Relaxed structures: P63/mmc WS2(0001) on F-43m InAs(110)

12 cells of WS2(0001) on 4 of InAs(110), with [11-20] along [001]; the film is strained by +4.6% and −3.9% in the plane and +0.6% along its normal. The learned potential PET-MAD placed the film on the substrate, for up to three pairs of terminations. DFT then relaxed up to 6 Å on each side of the interface, with the rest of the substrate held and the rest of the film rigid, and the same atoms of each slab alone.

The interface (44 As, 44 In, 96 S and 48 W atoms), relaxed in r2SCAN+rVV10:
232
Lattice="0 6.0877 0 -17.2187 0 0 0 0 60.48" pbc="T T F"
As -15.061 1.722 6.858
As -10.756 1.722 6.858
As -6.452 1.722 6.858
As -2.147 1.722 6.858
In -17.216 0.433 7.591
In -12.911 0.433 7.591
In -8.607 0.433 7.591
In -4.302 0.433 7.591
In -15.057 3.034 9.17
In -10.752 3.034 9.17
In -6.447 3.034 9.17
In -2.143 3.034 9.17
As -17.21 4.554 9.292
As -12.905 4.554 9.292
As -8.6 4.554 9.292
As -4.296 4.554 9.292
In -17.215 0.021 11.444
In -12.911 0.021 11.444
In -8.606 0.021 11.444
In -4.301 0.021 11.444
As -15.062 1.553 11.385
As -10.758 1.553 11.385
As -6.453 1.553 11.385
As -2.148 1.553 11.385
In -15.066 3.044 13.561
In -10.762 3.044 13.561
In -6.457 3.044 13.561
In -2.152 3.044 13.561
As -12.914 4.566 13.561
As -8.609 4.566 13.561
As -4.305 4.566 13.561
As 0 4.566 13.561
In -12.914 0 15.714
In -8.609 0 15.714
In -4.305 0 15.714
In 0 0 15.714
As -15.066 1.522 15.714
As -10.762 1.522 15.714
As -6.457 1.522 15.714
As -2.152 1.522 15.714
In -15.066 3.044 17.866
In -10.762 3.044 17.866
In -6.457 3.044 17.866
In -2.152 3.044 17.866
As -12.914 4.566 17.866
As -8.609 4.566 17.866
As -4.305 4.566 17.866
As 0 4.566 17.866
In -12.914 0 20.018
In -8.609 0 20.018
In -4.305 0 20.018
In 0 0 20.018
As -15.066 1.522 20.018
As -10.762 1.522 20.018
As -6.457 1.522 20.018
As -2.152 1.522 20.018
In -15.066 3.044 22.171
In -10.762 3.044 22.171
In -6.457 3.044 22.171
In -2.152 3.044 22.171
As -12.914 4.566 22.171
As -8.609 4.566 22.171
As -4.305 4.566 22.171
As 0 4.566 22.171
In -12.927 0.016 24.294
In -8.606 0.016 24.293
In -4.306 0.014 24.294
In -0.004 0.011 24.297
As -15.073 1.545 24.336
As -10.766 1.533 24.314
As -6.459 1.544 24.334
As -2.154 1.54 24.333
As -4.313 4.529 26.428
As -0.005 4.531 26.436
As -12.922 4.565 26.448
As -8.618 4.565 26.446
In -15.063 3.021 26.546
In -10.77 3.039 26.488
In -6.476 3.023 26.54
In -2.159 3.005 26.55
In -4.33 0.386 28.149
In -17.216 0.39 28.16
In -12.915 0.437 28.169
In -8.625 0.44 28.163
As -15.078 1.72 28.85
As -6.461 1.721 28.841
As -2.167 1.671 28.832
As -10.77 1.779 28.798
S -10.721 1.449 31.943
S -16.485 1.463 31.905
S -4.97 1.462 31.909
S -13.584 2.983 31.896
S -7.866 2.981 31.897
S -2.112 2.998 31.924
S -16.47 4.507 31.886
S -10.718 4.499 31.904
S -4.978 4.507 31.893
S -13.584 6.023 31.895
S -7.865 6.024 31.896
S -2.112 6.026 31.914
W -6.874 1.461 33.45
W -15.484 2.984 33.447
W -15.488 6.028 33.448
W -12.613 1.46 33.466
W -1.141 1.468 33.473
W -9.745 2.978 33.475
W -4.001 2.987 33.467
W -12.61 4.501 33.463
W -6.874 4.502 33.451
W -1.132 4.51 33.478
W -9.745 6.019 33.481
W -4.002 6.027 33.468
S -16.458 1.464 35.014
S -10.726 1.456 35.038
S -4.988 1.463 35.019
S -13.599 2.982 35.016
S -7.846 2.98 35.017
S -2.116 2.989 35.035
S -16.451 4.506 35.014
S -10.727 4.498 35.032
S -4.99 4.506 35.018
S -13.6 6.024 35.013
S -7.843 6.025 35.015
S -2.116 6.032 35.032
S -12.563 1.449 38.138
S -6.823 1.449 38.138
S -1.084 1.449 38.138
S -15.433 2.97 38.138
S -9.693 2.97 38.138
S -3.954 2.97 38.138
S -12.563 4.492 38.138
S -6.823 4.492 38.138
S -1.084 4.492 38.138
S -15.433 6.014 38.138
S -9.693 6.014 38.138
S -3.954 6.014 38.138
W -16.407 1.448 39.699
W -10.667 1.448 39.699
W -4.928 1.448 39.699
W -13.537 2.97 39.699
W -7.797 2.97 39.699
W -2.058 2.97 39.699
W -16.407 4.492 39.699
W -10.667 4.492 39.699
W -4.928 4.492 39.699
W -13.537 6.014 39.699
W -7.797 6.014 39.699
W -2.058 6.014 39.699
S -12.565 1.448 41.26
S -6.826 1.448 41.26
S -1.086 1.448 41.26
S -15.435 2.97 41.26
S -9.696 2.97 41.26
S -3.956 2.97 41.26
S -12.565 4.492 41.26
S -6.826 4.492 41.26
S -1.086 4.492 41.26
S -15.435 6.014 41.26
S -9.696 6.014 41.26
S -3.956 6.014 41.26
S -16.41 1.446 44.388
S -10.671 1.446 44.388
S -4.931 1.446 44.388
S -13.541 2.968 44.388
S -7.801 2.968 44.388
S -2.062 2.968 44.388
S -16.41 4.49 44.388
S -10.671 4.49 44.388
S -4.931 4.49 44.388
S -13.541 6.012 44.388
S -7.801 6.012 44.388
S -2.062 6.012 44.388
W -12.567 1.447 45.947
W -6.827 1.447 45.947
W -1.088 1.447 45.947
W -15.436 2.969 45.947
W -9.697 2.969 45.947
W -3.957 2.969 45.947
W -12.567 4.491 45.947
W -6.827 4.491 45.947
W -1.088 4.491 45.947
W -15.436 6.013 45.947
W -9.697 6.013 45.947
W -3.957 6.013 45.947
S -16.409 1.447 47.506
S -10.67 1.447 47.506
S -4.93 1.447 47.506
S -13.54 2.968 47.506
S -7.8 2.968 47.506
S -2.061 2.968 47.506
S -16.409 4.49 47.506
S -10.67 4.49 47.506
S -4.93 4.49 47.506
S -13.54 6.012 47.506
S -7.8 6.012 47.506
S -2.061 6.012 47.506
S -12.538 1.451 50.576
S -6.798 1.451 50.576
S -1.059 1.451 50.576
S -15.408 2.973 50.576
S -9.668 2.973 50.576
S -3.929 2.973 50.576
S -12.538 4.495 50.576
S -6.798 4.495 50.576
S -1.059 4.495 50.576
S -15.408 6.017 50.576
S -9.668 6.017 50.576
S -3.929 6.017 50.576
W -16.384 1.449 52.137
W -10.645 1.449 52.137
W -4.905 1.449 52.137
W -13.514 2.971 52.137
W -7.775 2.971 52.137
W -2.035 2.971 52.137
W -16.384 4.493 52.137
W -10.645 4.493 52.137
W -4.905 4.493 52.137
W -13.514 6.015 52.137
W -7.775 6.015 52.137
W -2.035 6.015 52.137
S -12.543 1.45 53.699
S -6.803 1.45 53.699
S -1.063 1.45 53.699
S -15.412 2.972 53.699
S -9.673 2.972 53.699
S -3.933 2.972 53.699
S -12.543 4.494 53.699
S -6.803 4.494 53.699
S -1.063 4.494 53.699
S -15.412 6.016 53.699
S -9.673 6.016 53.699
S -3.933 6.016 53.699

The strained slab of P63/mmc WS2(0001) alone (96 S and 48 W atoms), relaxed in r2SCAN+rVV10:
144
Lattice="0 6.0877 0 -17.2187 0 0 0 0 35.84" pbc="T T F"
S -16.461 1.481 7.029
S -10.721 1.481 7.029
S -4.982 1.481 7.029
S -13.591 3.003 7.029
S -7.852 3.003 7.029
S -2.112 3.003 7.029
S -16.461 4.525 7.029
S -10.722 4.525 7.029
S -4.982 4.526 7.029
S -13.591 6.047 7.029
S -7.852 6.047 7.029
S -2.112 6.048 7.029
W -12.611 1.481 8.587
W -6.872 1.482 8.588
W -1.132 1.481 8.588
W -15.481 3.003 8.587
W -9.742 3.003 8.587
W -4.002 3.003 8.587
W -12.611 4.525 8.588
W -6.872 4.525 8.587
W -1.132 4.525 8.587
W -15.481 6.047 8.587
W -9.742 6.047 8.587
W -4.002 6.047 8.588
S -16.46 1.481 10.146
S -10.721 1.481 10.146
S -4.981 1.482 10.146
S -13.59 3.003 10.146
S -7.851 3.004 10.146
S -2.111 3.004 10.146
S -16.46 4.525 10.146
S -10.72 4.525 10.146
S -4.981 4.525 10.146
S -13.591 6.048 10.146
S -7.851 6.047 10.146
S -2.111 6.047 10.146
S -12.585 1.491 13.235
S -6.846 1.491 13.235
S -1.106 1.491 13.235
S -15.455 3.013 13.235
S -9.715 3.013 13.235
S -3.976 3.013 13.235
S -12.585 4.535 13.235
S -6.846 4.535 13.235
S -1.106 4.535 13.235
S -15.455 6.057 13.235
S -9.715 6.057 13.235
S -3.976 6.057 13.235
W -16.429 1.49 14.795
W -10.689 1.49 14.795
W -4.95 1.49 14.795
W -13.559 3.012 14.795
W -7.82 3.012 14.795
W -2.08 3.012 14.795
W -16.429 4.534 14.795
W -10.689 4.534 14.795
W -4.95 4.534 14.795
W -13.559 6.056 14.795
W -7.82 6.056 14.795
W -2.08 6.056 14.795
S -12.588 1.491 16.357
S -6.848 1.491 16.357
S -1.109 1.491 16.357
S -15.458 3.013 16.357
S -9.718 3.013 16.357
S -3.978 3.013 16.357
S -12.588 4.535 16.357
S -6.848 4.535 16.357
S -1.109 4.535 16.357
S -15.458 6.057 16.357
S -9.718 6.057 16.357
S -3.978 6.057 16.357
S -16.433 1.489 19.484
S -10.693 1.489 19.484
S -4.954 1.489 19.484
S -13.563 3.011 19.484
S -7.824 3.011 19.484
S -2.084 3.011 19.484
S -16.433 4.533 19.484
S -10.693 4.533 19.484
S -4.954 4.533 19.484
S -13.563 6.055 19.484
S -7.824 6.055 19.484
S -2.084 6.055 19.484
W -12.589 1.49 21.044
W -6.85 1.49 21.044
W -1.11 1.49 21.044
W -15.459 3.012 21.044
W -9.719 3.012 21.044
W -3.98 3.012 21.044
W -12.589 4.534 21.044
W -6.85 4.534 21.044
W -1.11 4.534 21.044
W -15.459 6.056 21.044
W -9.719 6.056 21.044
W -3.98 6.056 21.044
S -16.432 1.489 22.603
S -10.692 1.489 22.603
S -4.953 1.489 22.603
S -13.562 3.011 22.603
S -7.822 3.011 22.603
S -2.083 3.011 22.603
S -16.432 4.533 22.603
S -10.692 4.533 22.603
S -4.953 4.533 22.603
S -13.562 6.055 22.603
S -7.822 6.055 22.603
S -2.083 6.055 22.603
S -12.56 1.494 25.673
S -6.821 1.494 25.673
S -1.081 1.494 25.673
S -15.43 3.016 25.673
S -9.691 3.016 25.673
S -3.951 3.016 25.673
S -12.56 4.538 25.673
S -6.821 4.538 25.673
S -1.081 4.538 25.673
S -15.43 6.06 25.673
S -9.691 6.06 25.673
S -3.951 6.06 25.673
W -16.407 1.492 27.233
W -10.667 1.492 27.233
W -4.928 1.492 27.233
W -13.537 3.014 27.233
W -7.797 3.014 27.233
W -2.058 3.014 27.233
W -16.407 4.536 27.233
W -10.667 4.536 27.233
W -4.928 4.536 27.233
W -13.537 6.058 27.233
W -7.797 6.058 27.233
W -2.058 6.058 27.233
S -12.565 1.493 28.795
S -6.825 1.493 28.795
S -1.086 1.493 28.795
S -15.435 3.015 28.795
S -9.695 3.015 28.795
S -3.956 3.015 28.795
S -12.565 4.537 28.795
S -6.825 4.537 28.795
S -1.086 4.537 28.795
S -15.435 6.059 28.795
S -9.695 6.059 28.795
S -3.956 6.059 28.795
